Computed properties of In5P3SO2 (Pmm2)

In5P3SO2 was modelled from In5As3S3 (Pmm2; itself a constructed crystal) by replacing 66.7% of the S by O in an ordered pattern, then replacing As by P.

The geometry is from r2SCAN (our DFT code, 500 eV cutoff) under symmetry constraints. Single-point runs followed with the hybrid HSE06 (VASP). Values from PBEsol (our DFT code) and the machine-learned potential MACE-MPA-0+D3(BJ) follow a separate relaxation.

Computing times, on virtual CPUs of a shared Intel Xeon server
Method | k-points | One run
r2SCAN (our DFT code) | 7×2×5 | 4 min on 1 CPU
PBEsol (our DFT code) | 7×2×5 | 1.8 min on 1 CPU
r2SCAN+rVV10 (our DFT code) | 7×2×5 | 80 s on 6 CPUs
PBE0-1/3 (VASP) | 4×1×3 | not given
HSE06 (VASP) | 4×1×3 | not given
MACE-MPA-0+D3(BJ) | n/a | under 1 s on 1 CPU
One run is the wall time to compute the 11-atom cell from scratch, at fixed geometry with those k-points, plus any analysis of its bands, orbitals and charges, which differs between methods.

The formation energy's elemental references include orthorhombic P and the S8 molecule.

The crystal is orthorhombic (Pmm2). Its primitive cell in extended XYZ format, in Å:
11
Lattice="3.9045 0 0 0 0 -12.2883 0 5.6417 0" pbc="T T T"
S 0 4.791 -6.144
O 1.952 1.327 -3.717
O 1.952 1.327 -8.571
P 1.952 1.452 0
P 0 4.31 -2.235
P 0 4.31 -10.054
In 0 5.516 0
In 0 0.418 -4.117
In 0 0.418 -8.171
In 1.952 2.762 -2.184
In 1.952 2.762 -10.104

Property | r2SCAN | HSE06 | PBEsol | MACE-MPA-0+D3(BJ)
Band gap (eV) | 0.07 | 0.48 | 0.00 | n/a
Formation energy (eV/atom) | −0.678 | n/a | −0.512 | −0.546
Volume per atom (Å³) | 24.61 | n/a | 24.34 | 24.27

The r2SCAN gap is so narrow that the bands may be crossed or inverted. PBE0-1/3 typically makes a semiconductor's gap 1.1 eV too wide. The hybrid PBE0-1/3 in the program VASP disagrees on the band gap, giving 1.56 eV.

At 0 K, r2SCAN finds it unstable, with imaginary vibration at the zone centre (down to 26i cm⁻¹).